Relaxed surfaces of PdBF5 (P4/n)

Miller indices refer to the conventional cell with roughly a = 6.7 Å, c = 4.1 Å. A slab's termination, or an adsorbate's site, needn't be the most stable one. Unless it was free, the lattice is the bulk crystal's, which may come from another functional.

A (211) slab (16 B, 80 F and 16 Pd atoms), relaxed in HSE06+D4 with the first 56 atoms held:
112
Lattice="7.7128 0 0 -1.1964 19.0975 0 0 0 23.6786" pbc="T T F"
F 6.42 5.327 5.807
F 1.966 14.876 5.807
F 0.324 3.714 5.963
F 3.546 4.905 6.033
F 3.583 13.264 5.964
F 6.804 14.454 6.033
F 1.564 7.542 6.137
F 4.823 17.091 6.137
F 5.831 3.138 6.179
F 1.376 12.687 6.179
B 6.857 4.104 6.438
B 2.403 13.653 6.439
Pd 4.84 6.298 6.731
Pd 0.386 15.847 6.731
Pd 3.926 3.233 7.124
Pd -0.528 12.782 7.124
B 1.913 7.601 7.431
B 5.171 17.15 7.431
F 3.352 7.561 7.578
F 6.61 17.11 7.578
F 6.839 4.346 7.84
F 6.176 7.282 7.777
F 2.384 13.895 7.84
F 1.722 16.831 7.777
F 1.454 8.777 8.062
F 4.712 18.326 8.062
F 4.504 1.726 8.184
F 1.414 6.481 8.167
F 0.05 11.275 8.184
F 4.672 16.03 8.166
F 1.926 0.627 8.309
F 1.989 2.927 8.256
F 5.184 10.176 8.309
F 5.247 12.476 8.256
F -0.028 1.806 8.475
F 3.23 11.355 8.475
F 3.994 5.156 8.635
F -0.461 14.704 8.635
B 1.371 1.747 8.804
B 4.63 11.296 8.804
Pd 7.264 6.054 9.239
Pd 2.81 15.602 9.239
Pd 5.934 0.936 9.558
Pd 1.479 10.485 9.558
B 4.114 5.242 9.994
B -0.34 14.791 9.994
F 1.439 1.793 10.203
F 4.697 11.342 10.203
F 0.666 4.773 10.43
F 5.441 5.455 10.395
F 3.924 14.322 10.43
F 0.987 15.003 10.395
F 3.66 4.027 10.527
F 3.308 6.291 10.461
F -0.795 13.576 10.527
F 6.567 15.84 10.461
F 3.928 0.293 10.201
F -0.526 9.842 10.201
F -0.03 7.66 10.614
F 3.229 17.208 10.614
F 5.506 8.368 10.676
F 1.052 17.916 10.675
F 2.607 9.259 10.798
F 5.865 18.808 10.798
B 6.832 8.731 10.947
B 2.377 18.279 10.947
F 5.962 2.524 11.102
F 1.507 12.073 11.102
Pd 1.736 3.526 11.638
Pd 4.994 13.075 11.638
Pd 3.705 7.94 11.953
Pd -0.75 17.489 11.953
F 6.99 9.018 12.274
F 2.535 18.566 12.274
B 6.249 2.664 12.486
B 1.794 12.213 12.486
F -0.058 2.594 12.643
F 3.2 12.143 12.643
F 3.155 2.74 13.042
F 5.761 3.808 12.981
F 6.413 12.289 13.042
F 1.306 13.357 12.981
F 1.82 5.282 13.073
F 5.079 14.831 13.073
F 5.685 1.516 13.154
F 1.936 7.563 13.178
F 1.231 11.065 13.154
F 5.195 17.111 13.179
F 4.865 6.713 13.338
F 0.41 16.261 13.338
F 0.835 0.106 13.37
F -0.079 6.524 13.413
F 4.093 9.654 13.371
F 3.18 16.073 13.413
B 1.324 6.412 13.738
B 4.582 15.961 13.738
Pd 3.763 1.244 14.067
Pd 7.021 10.793 14.067
Pd 6.193 7.719 14.314
Pd 1.739 17.268 14.313
B 0.887 0.295 14.767
B 4.145 9.843 14.767
F 1.903 1.275 15.007
F -0.254 9.089 15.036
F 5.161 10.824 15.008
F 3.005 18.637 15.035
F 1.495 6.35 15.065
F 4.752 15.899 15.065
F 7.449 0.636 15.328
F 4.655 8.618 15.323
F 2.994 10.185 15.328
F 0.201 18.166 15.323

A (211) slab with CO added as an adsorbate (16 B, 1 C, 80 F, 1 O and 16 Pd atoms), relaxed in HSE06+D4 with the first 56 atoms held:
114
Lattice="7.7128 0 0 -1.1964 19.0975 0 0 0 23.6786" pbc="T T F"
F 6.42 5.327 5.807
F 1.966 14.876 5.807
F 0.324 3.714 5.963
F 3.546 4.905 6.033
F 3.583 13.264 5.964
F 6.804 14.454 6.033
F 1.564 7.542 6.137
F 4.823 17.091 6.137
F 5.831 3.138 6.179
F 1.376 12.687 6.179
B 6.857 4.104 6.438
B 2.403 13.653 6.439
Pd 4.84 6.298 6.731
Pd 0.386 15.847 6.731
Pd 3.926 3.233 7.124
Pd -0.528 12.782 7.124
B 1.913 7.601 7.431
B 5.171 17.15 7.431
F 3.352 7.561 7.578
F 6.61 17.11 7.578
F 6.839 4.346 7.84
F 6.176 7.282 7.777
F 2.384 13.895 7.84
F 1.722 16.831 7.777
F 1.454 8.777 8.062
F 4.712 18.326 8.062
F 4.504 1.726 8.184
F 1.414 6.481 8.167
F 0.05 11.275 8.184
F 4.672 16.03 8.166
F 1.926 0.627 8.309
F 1.989 2.927 8.256
F 5.184 10.176 8.309
F 5.247 12.476 8.256
F -0.028 1.806 8.475
F 3.23 11.355 8.475
F 3.994 5.156 8.635
F -0.461 14.704 8.635
B 1.371 1.747 8.804
B 4.63 11.296 8.804
Pd 7.264 6.054 9.239
Pd 2.81 15.602 9.239
Pd 5.934 0.936 9.558
Pd 1.479 10.485 9.558
B 4.114 5.242 9.994
B -0.34 14.791 9.994
F 1.439 1.793 10.203
F 4.697 11.342 10.203
F 0.666 4.773 10.43
F 5.441 5.455 10.395
F 3.924 14.322 10.43
F 0.987 15.003 10.395
F 3.66 4.027 10.527
F 3.308 6.291 10.461
F -0.795 13.576 10.527
F 6.567 15.84 10.461
F -0.528 9.886 10.248
F 3.921 0.365 10.383
F -0.004 7.694 10.565
F 5.522 8.372 10.669
F 3.113 17.243 10.69
F 2.613 9.266 10.802
F 5.842 18.766 10.756
F 6.19 2.627 10.92
B 6.846 8.737 10.945
F 0.999 18.067 10.936
F 1.494 12.075 11.095
B 2.347 18.343 11.083
Pd 1.752 3.498 11.601
Pd 4.967 13.046 11.644
Pd 3.713 7.927 11.937
Pd -0.944 17.433 12.011
F 7.009 8.969 12.283
B 6.324 2.649 12.356
B 1.786 12.176 12.481
F 2.624 18.569 12.46
F 0.02 2.748 12.638
F 3.19 12.079 12.627
F 5.884 1.446 12.848
F 3.102 2.284 12.788
F 5.686 3.723 12.868
F 1.315 13.314 13.005
F 4.863 16.88 12.965
F 1.882 5.233 13.088
F 1.21 11.021 13.124
F 6.398 12.278 13.058
F 1.966 7.518 13.179
F 4.724 14.617 13.231
F 4.882 6.677 13.307
F -0.039 6.463 13.403
F 4.125 9.628 13.357
F 2.844 15.935 13.441
F 0.049 16.058 13.36
F -0.607 19.05 13.466
B 1.36 6.362 13.736
B 4.272 15.848 13.727
Pd 3.54 0.851 14.012
Pd 7.01 10.767 14.057
Pd 6.212 7.68 14.283
Pd 1.368 17.027 14.381
B 4.155 9.802 14.757
B -0.925 19.066 14.87
F -0.246 9.063 15.011
F 5.162 10.786 15.018
F 4.485 15.968 15.04
F 1.523 6.308 15.067
F 5.495 18.82 15.103
F 2.63 18.347 15.168
F 4.664 8.574 15.304
F 2.993 10.133 15.304
F 0.761 1.108 15.424
C 3.287 2.001 15.448
F -0.124 17.928 15.396
O 3.16 2.719 16.293

A (211) slab (20 B, 100 F and 20 Pd atoms), relaxed in r2SCAN+rVV10 with the first 56 atoms held:
140
Lattice="7.6304 0 0 -1.2833 18.9072 0 0 0 25.8558" pbc="T T F"
Pd 3.637 7.834 10.722
Pd -0.82 17.288 10.722
B 6.28 2.633 11.161
B 1.823 12.087 11.161
F 6.782 8.64 11.384
F 2.325 18.093 11.384
F 5.85 1.39 11.647
F 2.879 2.159 11.599
F -0.042 2.872 11.604
F 5.43 3.644 11.633
F 1.393 10.844 11.647
F 6.053 11.613 11.599
F 3.132 12.325 11.604
F 0.974 13.098 11.633
F 2.2 5.076 11.866
F 0.042 5.849 11.896
F 4.751 6.561 11.9
F 1.78 7.33 11.853
F 5.374 14.53 11.866
F 3.215 15.302 11.896
F 0.294 16.015 11.9
F 4.954 16.783 11.853
F 0.848 0.081 12.115
F 4.022 9.534 12.115
B 1.35 6.087 12.339
B 4.524 15.54 12.339
Pd 3.994 0.886 12.777
Pd -0.463 10.34 12.777
Pd 5.865 5.287 13.079
Pd 1.408 14.741 13.079
B 0.878 0.087 13.517
B 4.051 9.54 13.517
F 1.38 6.093 13.741
F 4.554 15.547 13.741
F 2.187 0.325 13.96
F 0.028 1.097 13.989
F 3.622 8.297 14.003
F 0.651 9.066 13.956
F 5.36 9.779 13.96
F 3.202 10.551 13.989
F -0.835 17.751 14.003
F 3.825 18.52 13.956
F 4.428 2.53 14.223
F 4.009 4.783 14.209
F -0.028 11.983 14.223
F -0.448 14.237 14.209
F 2.27 3.302 14.252
F 6.979 4.014 14.257
F 5.444 12.755 14.252
F 2.522 13.468 14.257
F 6.25 6.988 14.471
F 1.793 16.441 14.471
B 3.579 3.54 14.695
B -0.878 12.994 14.695
Pd 1.765 7.793 15.134
Pd 4.939 17.247 15.134
F 0.969 2.744 6.993
F 4.144 12.199 6.994
F 2.571 1.119 7.166
F 5.712 2.35 7.21
F 5.745 10.573 7.168
F 1.257 11.803 7.21
F 0.353 0.556 7.317
F 3.795 4.97 7.286
F 3.527 10.011 7.317
F -0.661 14.424 7.285
B 1.379 1.506 7.614
B 4.553 10.961 7.615
Pd 7.018 3.73 7.896
Pd 2.562 13.184 7.897
Pd 6.091 0.67 8.29
Pd 1.635 10.122 8.29
B 4.105 4.967 8.591
B -0.351 14.421 8.59
F 5.541 4.969 8.776
F 1.084 14.423 8.775
F 0.734 4.712 8.923
F 3.908 14.165 8.924
F 1.325 1.724 9.021
F 4.498 11.178 9.022
F 3.628 3.788 9.245
F -0.829 13.243 9.244
F 3.582 6.081 9.281
F 2.213 8.608 9.336
F -0.875 15.536 9.279
F 5.387 18.064 9.337
F 4.176 0.354 9.446
F -0.278 9.803 9.443
F -0.319 7.498 9.466
F 2.857 16.956 9.463
F 5.35 8.666 9.602
F 0.893 18.121 9.602
F 6.204 2.577 9.798
F 1.747 12.03 9.798
B 6.739 8.609 9.952
B 2.282 18.065 9.952
Pd 1.785 3.443 10.368
Pd 4.959 12.896 10.368
Pd 0.444 2.731 15.488
Pd 3.617 12.184 15.488
B 6.294 7.015 15.904
B 1.837 16.472 15.903
F 3.654 3.597 16.058
F -0.802 13.05 16.058
F 0.052 6.96 16.254
F 3.226 16.415 16.254
F 5.682 5.82 16.41
F 5.719 8.125 16.393
F 1.224 15.278 16.412
F 1.264 17.583 16.39
F 3.189 7.017 16.519
F 6.362 16.473 16.52
F 6.277 0.093 16.575
F 6.231 2.386 16.611
F 1.82 9.545 16.577
F 1.775 11.838 16.611
F 0.903 4.449 16.835
F 4.078 13.903 16.834
F 1.495 1.462 16.933
F 4.668 10.915 16.932
F 4.318 1.204 17.08
F -0.139 10.658 17.08
B 5.753 1.207 17.265
B 1.296 10.66 17.266
Pd 3.768 5.504 17.566
Pd -0.69 14.959 17.566
Pd 2.841 2.443 17.959
Pd 6.013 11.897 17.959
B 0.849 4.667 18.241
B 4.022 14.12 18.24
F 1.875 5.617 18.539
F 5.048 15.07 18.539
F 6.064 1.204 18.57
F 4.147 3.823 18.646
F 1.606 10.657 18.571
F -0.312 13.278 18.645
F -0.342 5.055 18.689
F 2.831 14.508 18.688
F 1.259 3.429 18.863
F 4.431 12.882 18.861

A (001) slab (12 B, 60 F and 12 Pd atoms), relaxed in r2SCAN+rVV10:
84
Lattice="9.0796 0 0 0 9.0796 0 0 0 25.1156" pbc="T T F"
F 0 2.27 7.159
F 4.54 6.81 7.159
F 5.75 0.436 7.582
F 2.706 1.059 7.58
F 6.374 3.481 7.58
F 3.329 4.104 7.582
F 1.21 4.976 7.582
F 7.246 5.599 7.58
F 1.834 8.02 7.58
F 7.869 8.644 7.582
Pd 4.54 2.27 7.73
Pd 0 6.81 7.73
B 2.27 0 8.4
B 6.81 0 8.402
B 2.27 4.54 8.402
B 6.81 4.54 8.4
Pd 0 2.27 9.143
Pd 4.54 6.81 9.143
F 1.212 0.403 9.217
F 7.212 1.058 9.219
F 1.868 3.482 9.219
F 7.867 4.137 9.217
F 5.752 4.942 9.217
F 2.672 5.598 9.219
F 6.408 8.022 9.219
F 3.327 8.677 9.217
F 4.54 2.27 9.778
F 0 6.81 9.778
F 0 2.27 11.242
F 4.54 6.81 11.242
F 5.74 0.402 11.745
F 2.672 1.07 11.745
F 6.408 3.47 11.745
F 3.34 4.138 11.745
F 1.2 4.942 11.745
F 7.212 5.61 11.745
F 1.868 8.01 11.745
F 7.879 8.678 11.745
Pd 4.54 2.27 11.832
Pd 0 6.81 11.832
B 2.27 0 12.558
B 6.81 0 12.558
B 2.27 4.54 12.558
B 6.81 4.54 12.558
Pd 0 2.27 13.283
Pd 4.54 6.81 13.283
F 1.2 0.402 13.37
F 7.212 1.07 13.371
F 1.868 3.47 13.371
F 7.879 4.138 13.37
F 5.74 4.942 13.37
F 2.672 5.61 13.371
F 6.408 8.01 13.371
F 3.34 8.678 13.37
F 4.54 2.27 13.873
F 0 6.81 13.873
F 0 2.27 15.337
F 4.54 6.81 15.337
F 5.752 0.403 15.899
F 2.672 1.058 15.897
F 6.408 3.482 15.897
F 3.327 4.137 15.899
F 1.212 4.942 15.899
F 7.212 5.598 15.897
F 1.868 8.022 15.897
F 7.867 8.677 15.899
Pd 4.54 2.27 15.972
Pd 0 6.81 15.972
B 2.27 0 16.714
B 6.81 0 16.716
B 2.27 4.54 16.716
B 6.81 4.54 16.714
Pd 0 2.27 17.385
Pd 4.54 6.81 17.385
F 1.21 0.436 17.534
F 7.246 1.059 17.535
F 1.834 3.481 17.535
F 7.869 4.104 17.534
F 5.75 4.976 17.534
F 2.706 5.599 17.535
F 6.374 8.02 17.535
F 3.329 8.644 17.534
F 4.54 2.27 17.957
F 0 6.81 17.957

A (201) slab (20 B, 100 F and 20 Pd atoms), relaxed in r2SCAN+rVV10:
140
Lattice="12.2659 0 0 5.545 10.941 0 0 0 29.5748" pbc="T T F"
F 4.149 4.225 7.229
F 13.054 9.695 7.231
F 6.562 2.365 8.119
F 15.467 7.836 8.119
B 4.119 4.562 8.517
B 13.024 10.032 8.519
F 8.507 0.038 8.844
F 5.147 5.509 8.844
F 2.867 5.132 8.905
F 11.772 10.602 8.907
Pd 5.17 1.508 8.991
Pd 14.076 6.979 8.991
F 4.311 3.42 9.377
F 13.217 8.891 9.379
F 1.6 2.701 9.593
F 10.506 8.171 9.592
F 3.592 0.494 9.684
F 12.497 5.965 9.684
F 7.538 4.002 10.163
F 16.444 9.473 10.163
Pd 9.813 0.416 10.52
Pd 6.453 5.886 10.52
F 9.161 2.525 10.833
F 5.801 7.995 10.833
F 6.984 1.857 10.851
B 13.733 2.975 10.898
F 15.889 7.328 10.85
B 10.372 8.446 10.898
B 7.803 2.918 11.036
B 4.442 8.389 11.036
F 12.394 3.406 11.192
F 9.034 8.877 11.192
Pd 11.54 5.374 11.303
Pd 8.18 10.845 11.303
F 2.342 3.99 11.36
F 11.247 9.461 11.361
F 1.715 1.808 11.696
F 10.62 7.279 11.695
F 5.169 5.011 11.843
F 14.075 10.482 11.843
F 11.333 0.841 12.093
F 7.973 6.311 12.093
F 7.665 3.418 12.356
F 16.571 8.888 12.356
F 4.729 2.224 12.684
F 13.635 7.694 12.684
F 10.507 4.735 12.846
F 7.147 10.205 12.847
Pd 3.752 4.196 13.062
Pd 12.658 9.666 13.063
F 4.22 0.104 13.378
F 6.388 0.805 13.429
B 11.127 1.221 13.436
F 13.126 5.575 13.377
F 15.293 6.276 13.429
B 7.766 6.692 13.436
B 5.031 1.176 13.596
F 9.796 1.633 13.584
B 13.937 6.647 13.595
F 6.435 7.103 13.584
F 11.98 2.281 13.766
F 8.619 7.751 13.766
Pd 9.072 3.689 13.991
Pd 5.712 9.159 13.991
F 11.38 0.142 14.285
F 2.415 3.323 14.334
F 8.019 5.612 14.285
F 11.321 8.793 14.334
F 5.22 4.512 14.666
F 14.125 9.982 14.666
F 4.861 1.681 14.909
F 13.767 7.152 14.908
F 7.666 2.87 15.241
F 4.306 8.341 15.241
F 2.062 0.58 15.29
F 10.967 6.051 15.29
Pd 13.275 2.504 15.584
Pd 9.915 7.974 15.584
F 10.367 3.912 15.808
F 7.007 9.383 15.808
F 12.552 4.56 15.991
B 5.05 5.017 15.979
F 9.192 10.031 15.991
B 13.955 10.487 15.979
B 11.221 4.972 16.139
F 3.693 5.388 16.146
B 7.86 10.442 16.139
F 12.599 10.858 16.146
F 9.222 0.618 16.197
F 5.861 6.088 16.197
Pd 6.329 1.997 16.512
Pd 15.235 7.468 16.512
F 11.84 1.458 16.728
F 8.479 6.929 16.728
F 5.352 3.969 16.891
F 14.257 9.439 16.891
F 2.416 2.775 17.219
F 11.322 8.246 17.219
F 11.014 5.352 17.482
F 7.654 10.822 17.482
F 4.912 1.182 17.732
F 13.817 6.652 17.732
F 8.367 4.385 17.879
F 5.006 9.855 17.88
F 7.74 2.203 18.215
F 4.38 7.673 18.214
Pd 10.807 0.819 18.271
Pd 7.446 6.289 18.271
F 9.953 2.787 18.382
F 6.593 8.257 18.383
B 2.279 3.275 18.539
B 11.184 8.745 18.539
B 8.614 3.217 18.677
F 13.186 3.668 18.742
F 3.098 4.336 18.724
B 5.254 8.688 18.677
F 9.826 9.139 18.742
F 12.003 9.806 18.724
Pd 3.629 0.307 19.055
Pd 12.534 5.777 19.055
F 2.543 2.191 19.412
F 11.449 7.661 19.412
F 9.85 0.228 19.89
F 6.49 5.698 19.891
F 8.481 3.492 19.982
F 5.12 8.962 19.983
F 5.77 2.772 20.197
F 14.675 8.243 20.196
Pd 4.911 4.685 20.584
Pd 13.817 10.155 20.584
F 4.934 0.684 20.731
F 7.215 1.061 20.67
F 13.84 6.155 20.731
F 3.854 6.532 20.668
B 5.963 1.63 21.057
B 14.869 7.101 21.056
F 3.519 3.828 21.456
F 12.425 9.298 21.456
F 5.932 1.968 22.345
F 14.839 7.439 22.344

A (101) slab (16 B, 80 F and 16 Pd atoms), relaxed in r2SCAN+rVV10 with the first 48 atoms held:
112
Lattice="7.6304 0 0 0 12.8404 0 0 0 28.9087" pbc="T T F"
F 3.132 2.092 11.726
F 3.132 8.512 11.726
B 1.823 1.605 11.852
B 1.823 8.025 11.852
F 0.974 2.638 12.273
F 0.974 9.058 12.273
Pd 1.408 4.815 12.498
Pd 1.408 11.235 12.498
F 4.554 5.848 12.639
F 4.554 12.268 12.639
F 1.793 0.572 12.8
F 1.793 6.992 12.8
Pd 4.939 1.605 12.941
Pd 4.939 8.025 12.941
F 5.374 3.782 13.166
F 5.374 10.202 13.166
B 4.524 4.815 13.587
B 4.524 11.235 13.587
F 3.215 4.328 13.713
F 3.215 10.748 13.713
F 6.795 1.118 14.079
F 6.795 7.538 14.079
F 0.294 4.815 14.233
F 0.294 11.235 14.233
F 3.825 1.605 14.676
F 3.825 8.025 14.676
F 4.954 5.302 14.83
F 4.954 11.723 14.83
F 0.903 2.092 15.196
F 0.903 8.512 15.196
B 7.225 1.605 15.322
B 7.225 8.025 15.322
F 6.376 2.638 15.743
F 6.376 9.058 15.743
Pd 6.81 4.815 15.967
Pd 6.81 11.235 15.967
F 2.325 5.848 16.109
F 2.325 12.268 16.109
F 7.195 0.572 16.269
F 7.195 6.992 16.269
Pd 2.71 1.605 16.411
Pd 2.71 8.025 16.411
F 3.145 3.782 16.635
F 3.145 10.202 16.635
B 2.296 4.815 17.057
B 2.296 11.235 17.057
F 0.987 4.328 17.183
F 0.987 10.748 17.183
F 3.447 1.322 7.184
F 3.448 7.742 7.184
F 4.57 4.853 7.495
F 4.57 11.273 7.495
F 5.364 1.977 8.275
F 5.365 8.397 8.275
B 3.973 1.641 8.368
B 3.974 8.062 8.368
F 3.29 2.742 8.973
Pd 3.489 4.888 9.011
F 3.291 9.162 8.973
Pd 3.489 11.308 9.011
F 6.801 5.786 9.205
F 6.801 12.206 9.204
F 3.873 0.562 9.31
F 3.875 6.983 9.31
Pd 7.095 1.544 9.494
Pd 7.096 7.964 9.494
F 7.628 3.693 9.671
F 7.629 10.114 9.671
B 6.765 4.723 10.139
B 6.765 11.143 10.139
F 5.52 4.211 10.33
F 5.52 10.632 10.33
F 1.364 1.141 10.606
F 2.299 4.931 10.609
F 1.364 7.561 10.606
F 2.299 11.351 10.609
F 6.078 1.527 11.259
F 6.078 7.947 11.259
F 7.239 5.245 11.37
F 7.239 11.666 11.37
F 4.51 1.175 17.539
F 4.51 7.595 17.539
F 5.671 4.893 17.649
F 5.671 11.314 17.65
F 1.819 1.49 18.3
F 2.754 5.279 18.303
F 1.82 7.91 18.3
F 2.755 11.7 18.303
F 6.229 2.209 18.579
F 6.229 8.629 18.578
B 4.984 1.697 18.769
B 4.984 8.118 18.769
F 4.12 2.727 19.237
F 4.121 9.147 19.237
Pd 4.653 4.876 19.414
Pd 4.654 11.296 19.415
F 0.244 5.858 19.599
F 0.246 12.278 19.599
F 4.948 0.634 19.704
F 4.948 7.054 19.704
Pd 0.63 1.533 19.898
F 0.828 3.679 19.936
Pd 0.63 7.953 19.898
F 0.829 10.099 19.936
B 0.145 4.779 20.54
B 0.146 11.199 20.54
F 6.384 4.443 20.634
F 6.385 10.863 20.633
F 7.179 1.567 21.414
F 7.179 7.988 21.414
F 0.671 5.098 21.724
F 0.672 11.518 21.724
